Relaxed surfaces of BeCo4GeB2 (I4/mcm)

Miller indices refer to the conventional cell with roughly a = 5.4 Å, c = 9.9 Å. A slab's termination, or an adsorbate's site, needn't be the most stable one. Unless it was free, the lattice is the bulk crystal's, which may come from another functional.

A (001) slab (8 B, 4 Be, 16 Co and 4 Ge atoms), relaxed in RPBE:
32
Lattice="5.4341 0 0 0 5.4341 0 0 0 24.4532" pbc="T T F"
Ge 2.717 2.717 6.924
Co 1.782 1.04 8.338
Co 4.394 1.782 8.338
Co 1.04 3.652 8.338
Co 3.652 4.394 8.338
Be 0 0 9.518
B 3.359 0.624 9.575
B 0.624 2.075 9.575
Be 2.717 2.717 9.634
B 4.81 3.359 9.575
B 2.075 4.81 9.575
Co 1.724 0.986 10.912
Co 4.448 1.724 10.912
Co 0.986 3.71 10.912
Co 3.71 4.448 10.912
Ge 0 0 12.224
Ge 2.717 2.717 12.229
Co 3.703 0.993 13.541
Co 0.993 1.731 13.541
Co 4.441 3.703 13.541
Co 1.731 4.441 13.541
Be 0 0 14.82
B 2.093 0.642 14.878
B 4.792 2.093 14.878
Be 2.717 2.717 14.935
B 0.642 3.341 14.878
B 3.341 4.792 14.878
Co 3.757 0.935 16.115
Co 0.935 1.677 16.115
Co 4.499 3.757 16.115
Co 1.677 4.499 16.115
Ge 0 0 17.529

A (001) slab with CO2H added as an adsorbate (16 B, 8 Be, 1 C, 32 Co, 8 Ge, 1 H and 2 O atoms), relaxed in RPBE with the first 34 atoms held:
68
Lattice="5.4341 5.4341 0 -5.4341 5.4341 0 0 0 24.4532" pbc="T T F"
Ge -2.717 2.717 5.674
Ge 2.717 2.717 5.674
Co -1.04 1.782 7.088
Co 1.04 3.652 7.088
Co -1.782 4.394 7.088
Co 3.652 4.394 7.088
Co -3.652 6.474 7.088
Co 1.782 6.474 7.088
Co -1.04 7.216 7.088
Co 1.04 9.086 7.088
Be 0 0 8.268
B 0.624 2.075 8.325
B -0.624 3.359 8.325
B -3.359 4.81 8.325
B 2.075 4.81 8.325
Be 0 5.434 8.268
B -2.075 6.058 8.325
B 3.359 6.058 8.325
B 0.624 7.509 8.325
B -0.624 8.793 8.325
Be -2.717 2.717 8.384
Be 2.717 2.717 8.384
Co -0.986 1.724 9.662
Co 0.986 3.71 9.662
Co -1.724 4.448 9.662
Co 3.71 4.448 9.662
Co -3.71 6.42 9.662
Co 1.724 6.42 9.662
Co -0.986 7.158 9.662
Co 0.986 9.144 9.662
Ge 0 0 10.974
Ge -2.717 2.717 10.979
Ge 2.717 2.717 10.979
Ge 0 5.434 10.974
Co 1.001 1.724 12.292
Co -0.975 3.697 12.269
Co 1.738 4.441 12.291
Co -3.692 4.46 12.26
Co -1.714 6.442 12.293
Co 3.714 6.423 12.35
Co 0.983 7.161 12.337
Co -0.996 9.153 12.303
Be -0.012 0.017 13.602
B -0.619 2.086 13.626
Be -2.71 2.759 13.582
B 0.656 3.336 13.611
B -2.072 4.811 13.592
Be 0.017 5.449 13.585
B -3.324 6.082 13.621
B 2.078 6.052 13.603
B -0.621 7.536 13.638
B 0.649 8.795 13.598
B 3.356 4.802 13.657
Be -2.701 8.152 13.686
Co -0.949 3.738 14.818
Co -3.728 4.481 14.83
Co 0.956 1.68 14.861
Co 1.694 4.481 14.852
Co -1.659 6.382 14.858
Co 3.633 6.512 14.939
Co -0.912 9.179 14.866
Co 1.085 7.201 14.955
Ge -5.377 5.423 16.234
Ge -0.033 5.373 16.227
C 1.899 7.5 16.651
O 3.111 7.168 16.785
H 0.408 8.232 17.531
O 1.317 7.961 17.78

A (001) slab with CO2H added as an adsorbate (16 B, 8 Be, 1 C, 32 Co, 8 Ge, 1 H and 2 O atoms), relaxed in RPBE with the first 34 atoms held:
68
Lattice="5.4341 5.4341 0 -5.4341 5.4341 0 0 0 24.4532" pbc="T T F"
Ge -2.717 2.717 5.674
Ge 2.717 2.717 5.674
Co -1.04 1.782 7.088
Co 1.04 3.652 7.088
Co -1.782 4.394 7.088
Co 3.652 4.394 7.088
Co -3.652 6.474 7.088
Co 1.782 6.474 7.088
Co -1.04 7.216 7.088
Co 1.04 9.086 7.088
Be 0 0 8.268
B 0.624 2.075 8.325
B -0.624 3.359 8.325
B -3.359 4.81 8.325
B 2.075 4.81 8.325
Be 0 5.434 8.268
B -2.075 6.058 8.325
B 3.359 6.058 8.325
B 0.624 7.509 8.325
B -0.624 8.793 8.325
Be -2.717 2.717 8.384
Be 2.717 2.717 8.384
Co -0.986 1.724 9.662
Co 0.986 3.71 9.662
Co -1.724 4.448 9.662
Co 3.71 4.448 9.662
Co -3.71 6.42 9.662
Co 1.724 6.42 9.662
Co -0.986 7.158 9.662
Co 0.986 9.144 9.662
Ge 0 0 10.974
Ge -2.717 2.717 10.979
Ge 2.717 2.717 10.979
Ge 0 5.434 10.974
Co 1.012 1.71 12.304
Co -0.961 3.701 12.293
Co 1.724 4.439 12.303
Co -3.707 4.453 12.308
Co -1.729 6.422 12.303
Co 3.701 6.399 12.296
Co 0.974 7.154 12.318
Co -1.01 9.15 12.295
Be -2.707 2.711 13.491
Be -0.001 0 13.606
B -0.614 2.075 13.574
B 0.642 3.336 13.639
B -2.074 4.789 13.604
B 3.337 4.817 13.641
Be 0 5.43 13.618
B 2.087 6.072 13.626
B -0.648 7.516 13.647
B 0.601 8.792 13.571
B -3.344 6.042 13.651
Be -2.722 8.145 13.684
Co -0.966 9.189 14.849
Co 0.953 1.676 14.867
Co -1.083 3.617 14.903
Co -3.694 4.333 14.901
Co 1.691 4.483 14.866
Co -1.701 6.366 14.866
Co 3.7 6.569 14.923
Co 1.047 7.234 14.903
Ge -0.018 5.414 16.203
Ge 5.412 5.422 16.209
C -2.146 2.609 16.32
O 1.985 8.33 16.368
H -0.704 2.359 17.52
O -1.66 2.549 17.598

A (001) slab with CO2H added as an adsorbate (16 B, 8 Be, 1 C, 32 Co, 8 Ge, 1 H and 2 O atoms), relaxed in RPBE with the first 34 atoms held:
68
Lattice="5.4341 5.4341 0 -5.4341 5.4341 0 0 0 24.4532" pbc="T T F"
Ge -2.717 2.717 5.674
Ge 2.717 2.717 5.674
Co -1.04 1.782 7.088
Co 1.04 3.652 7.088
Co -1.782 4.394 7.088
Co 3.652 4.394 7.088
Co -3.652 6.474 7.088
Co 1.782 6.474 7.088
Co -1.04 7.216 7.088
Co 1.04 9.086 7.088
Be 0 0 8.268
B 0.624 2.075 8.325
B -0.624 3.359 8.325
B -3.359 4.81 8.325
B 2.075 4.81 8.325
Be 0 5.434 8.268
B -2.075 6.058 8.325
B 3.359 6.058 8.325
B 0.624 7.509 8.325
B -0.624 8.793 8.325
Be -2.717 2.717 8.384
Be 2.717 2.717 8.384
Co -0.986 1.724 9.662
Co 0.986 3.71 9.662
Co -1.724 4.448 9.662
Co 3.71 4.448 9.662
Co -3.71 6.42 9.662
Co 1.724 6.42 9.662
Co -0.986 7.158 9.662
Co 0.986 9.144 9.662
Ge 0 0 10.974
Ge -2.717 2.717 10.979
Ge 2.717 2.717 10.979
Ge 0 5.434 10.974
Co 0.995 1.73 12.281
Co -0.989 3.704 12.285
Co -3.7 4.443 12.281
Co 1.734 4.438 12.28
Co -1.722 6.434 12.287
Co 3.697 6.419 12.288
Co -0.991 9.135 12.294
Co 0.994 7.156 12.364
B -0.644 2.085 13.615
B 0.644 3.334 13.605
B -2.088 4.801 13.611
B 3.339 4.775 13.637
Be 5.426 5.437 13.557
Be 0.015 5.453 13.577
B -3.333 6.086 13.618
B 2.096 6.052 13.633
B -0.627 7.525 13.645
B 0.65 8.777 13.626
Be -2.704 2.729 13.665
Be -2.709 8.144 13.689
Co -0.943 3.733 14.842
Co -3.763 4.513 14.845
Co 1.658 4.48 14.85
Co 0.93 1.674 14.851
Co -1.663 6.365 14.856
Co 3.734 6.38 14.861
Co -0.912 9.185 14.864
Co 1.046 7.174 15.004
Ge -0.007 0.024 16.268
Ge -0.065 5.351 16.284
H -2.803 3.234 16.843
C 1.369 7.269 16.91
O 2.2 8.107 17.534
O 0.761 6.482 17.736

A (001) slab with CO2H added as an adsorbate (16 B, 8 Be, 1 C, 32 Co, 8 Ge, 1 H and 2 O atoms), relaxed in RPBE with the first 34 atoms held:
68
Lattice="5.4341 5.4341 0 -5.4341 5.4341 0 0 0 24.4532" pbc="T T F"
Ge -2.717 2.717 5.674
Ge 2.717 2.717 5.674
Co -1.04 1.782 7.088
Co 1.04 3.652 7.088
Co -1.782 4.394 7.088
Co 3.652 4.394 7.088
Co -3.652 6.474 7.088
Co 1.782 6.474 7.088
Co -1.04 7.216 7.088
Co 1.04 9.086 7.088
Be 0 0 8.268
B 0.624 2.075 8.325
B -0.624 3.359 8.325
B -3.359 4.81 8.325
B 2.075 4.81 8.325
Be 0 5.434 8.268
B -2.075 6.058 8.325
B 3.359 6.058 8.325
B 0.624 7.509 8.325
B -0.624 8.793 8.325
Be -2.717 2.717 8.384
Be 2.717 2.717 8.384
Co -0.986 1.724 9.662
Co 0.986 3.71 9.662
Co -1.724 4.448 9.662
Co 3.71 4.448 9.662
Co -3.71 6.42 9.662
Co 1.724 6.42 9.662
Co -0.986 7.158 9.662
Co 0.986 9.144 9.662
Ge 0 0 10.974
Ge -2.717 2.717 10.979
Ge 2.717 2.717 10.979
Ge 0 5.434 10.974
Co 0.986 1.734 12.273
Co -0.998 3.709 12.281
Co -3.717 4.434 12.29
Co 1.742 4.454 12.282
Co -1.734 6.428 12.283
Co 3.699 6.427 12.28
Co 0.984 7.174 12.294
Co -0.998 9.148 12.376
B -0.646 2.101 13.6
Be 2.69 2.706 13.645
B 0.642 3.352 13.604
B -2.104 4.786 13.619
Be 0.005 5.433 13.559
Be 5.418 5.424 13.573
B -3.351 6.074 13.607
B 2.096 6.094 13.628
B -0.644 7.515 13.631
Be -2.726 2.732 13.687
B 3.342 4.817 13.652
B 0.628 8.782 13.66
Co 0.929 1.705 14.828
Co 1.687 4.495 14.847
Co -1.677 6.352 14.847
Co -0.928 3.76 14.852
Co -3.766 4.52 14.859
Co 3.761 6.404 14.852
Co 0.925 7.115 14.86
Co -1.033 9.121 14.999
Ge 0.047 0.094 16.261
Ge 0.014 5.406 16.265
O -1.56 8.627 16.86
C -1.234 9.194 17.94
O -0.499 10.239 18.077
H -1.625 8.75 18.874

A (001) slab with CO2H added as an adsorbate (16 B, 8 Be, 1 C, 32 Co, 8 Ge, 1 H and 2 O atoms), relaxed in RPBE with the first 34 atoms held:
68
Lattice="5.4341 5.4341 0 -5.4341 5.4341 0 0 0 24.4532" pbc="T T F"
Ge -2.717 2.717 5.674
Ge 2.717 2.717 5.674
Co -1.04 1.782 7.088
Co 1.04 3.652 7.088
Co -1.782 4.394 7.088
Co 3.652 4.394 7.088
Co -3.652 6.474 7.088
Co 1.782 6.474 7.088
Co -1.04 7.216 7.088
Co 1.04 9.086 7.088
Be 0 0 8.268
B 0.624 2.075 8.325
B -0.624 3.359 8.325
B -3.359 4.81 8.325
B 2.075 4.81 8.325
Be 0 5.434 8.268
B -2.075 6.058 8.325
B 3.359 6.058 8.325
B 0.624 7.509 8.325
B -0.624 8.793 8.325
Be -2.717 2.717 8.384
Be 2.717 2.717 8.384
Co -0.986 1.724 9.662
Co 0.986 3.71 9.662
Co -1.724 4.448 9.662
Co 3.71 4.448 9.662
Co -3.71 6.42 9.662
Co 1.724 6.42 9.662
Co -0.986 7.158 9.662
Co 0.986 9.144 9.662
Ge 0 0 10.974
Ge -2.717 2.717 10.979
Ge 2.717 2.717 10.979
Ge 0 5.434 10.974
Co -1.742 6.416 12.249
Co 0.965 1.751 12.253
Co -1.006 3.711 12.284
Co -3.726 4.428 12.288
Co 3.694 6.418 12.304
Co 0.997 7.152 12.299
Co -0.991 9.146 12.346
Co 1.724 4.45 12.355
B -0.658 2.101 13.613
B 0.607 3.362 13.62
B -2.117 4.794 13.598
Be 0.004 5.42 13.592
Be 5.416 5.426 13.598
B -3.375 6.069 13.564
B -0.642 7.501 13.588
Be -2.726 8.133 13.594
B 0.63 8.768 13.646
B 3.355 4.798 13.656
B 2.086 6.061 13.66
Be 2.703 8.151 13.681
Co 0.97 1.73 14.805
Co -1.739 6.392 14.803
Co -0.973 3.766 14.852
Co -3.766 4.51 14.852
Co 3.747 6.389 14.867
Co 0.922 7.107 14.854
Co -1.017 9.084 14.941
Co 1.765 4.378 14.953
Ge 0.073 0.122 16.237
Ge -0.122 5.485 16.234
O 1.955 3.878 16.889
O -1.315 8.611 16.87
C 3.001 3.402 17.428
H 2.927 3.151 18.502

A (001) slab with CO2H added as an adsorbate (16 B, 8 Be, 1 C, 32 Co, 8 Ge, 1 H and 2 O atoms), relaxed in RPBE with the first 34 atoms held:
68
Lattice="5.4341 5.4341 0 -5.4341 5.4341 0 0 0 24.4532" pbc="T T F"
Ge -2.717 2.717 5.674
Ge 2.717 2.717 5.674
Co -1.04 1.782 7.088
Co 1.04 3.652 7.088
Co -1.782 4.394 7.088
Co 3.652 4.394 7.088
Co -3.652 6.474 7.088
Co 1.782 6.474 7.088
Co -1.04 7.216 7.088
Co 1.04 9.086 7.088
Be 0 0 8.268
B 0.624 2.075 8.325
B -0.624 3.359 8.325
B -3.359 4.81 8.325
B 2.075 4.81 8.325
Be 0 5.434 8.268
B -2.075 6.058 8.325
B 3.359 6.058 8.325
B 0.624 7.509 8.325
B -0.624 8.793 8.325
Be -2.717 2.717 8.384
Be 2.717 2.717 8.384
Co -0.986 1.724 9.662
Co 0.986 3.71 9.662
Co -1.724 4.448 9.662
Co 3.71 4.448 9.662
Co -3.71 6.42 9.662
Co 1.724 6.42 9.662
Co -0.986 7.158 9.662
Co 0.986 9.144 9.662
Ge 0 0 10.974
Ge -2.717 2.717 10.979
Ge 2.717 2.717 10.979
Ge 0 5.434 10.974
Co 1.002 1.71 12.272
Co -0.996 3.705 12.29
Co -3.724 4.438 12.341
Co 1.743 4.453 12.274
Co -1.753 6.419 12.288
Co 3.688 6.405 12.261
Co 0.973 7.179 12.281
Co -1.011 9.158 12.349
B -0.638 2.078 13.537
Be -0.008 5.426 13.548
Be -0.017 0.027 13.65
B 0.65 3.346 13.575
B -2.118 4.779 13.625
B 2.088 6.085 13.603
B -0.67 7.519 13.623
Be 2.711 8.154 13.649
B 0.616 8.774 13.632
Be 2.713 2.717 13.675
B 3.348 4.82 13.667
B -3.374 6.062 13.658
Co 1.664 4.505 14.84
Co -1.691 6.339 14.846
Co 0.927 7.101 14.834
Co 0.897 1.783 14.851
Co -0.927 3.698 14.874
Co -3.755 4.448 14.909
Co 3.719 6.493 14.853
Co -0.937 9.154 14.905
Ge -0.009 5.42 16.265
Ge -0.589 2.156 16.679
O -3.985 4.335 16.832
O -0.777 9.234 16.831
C 0.332 9.517 17.388
H 0.324 9.543 18.493
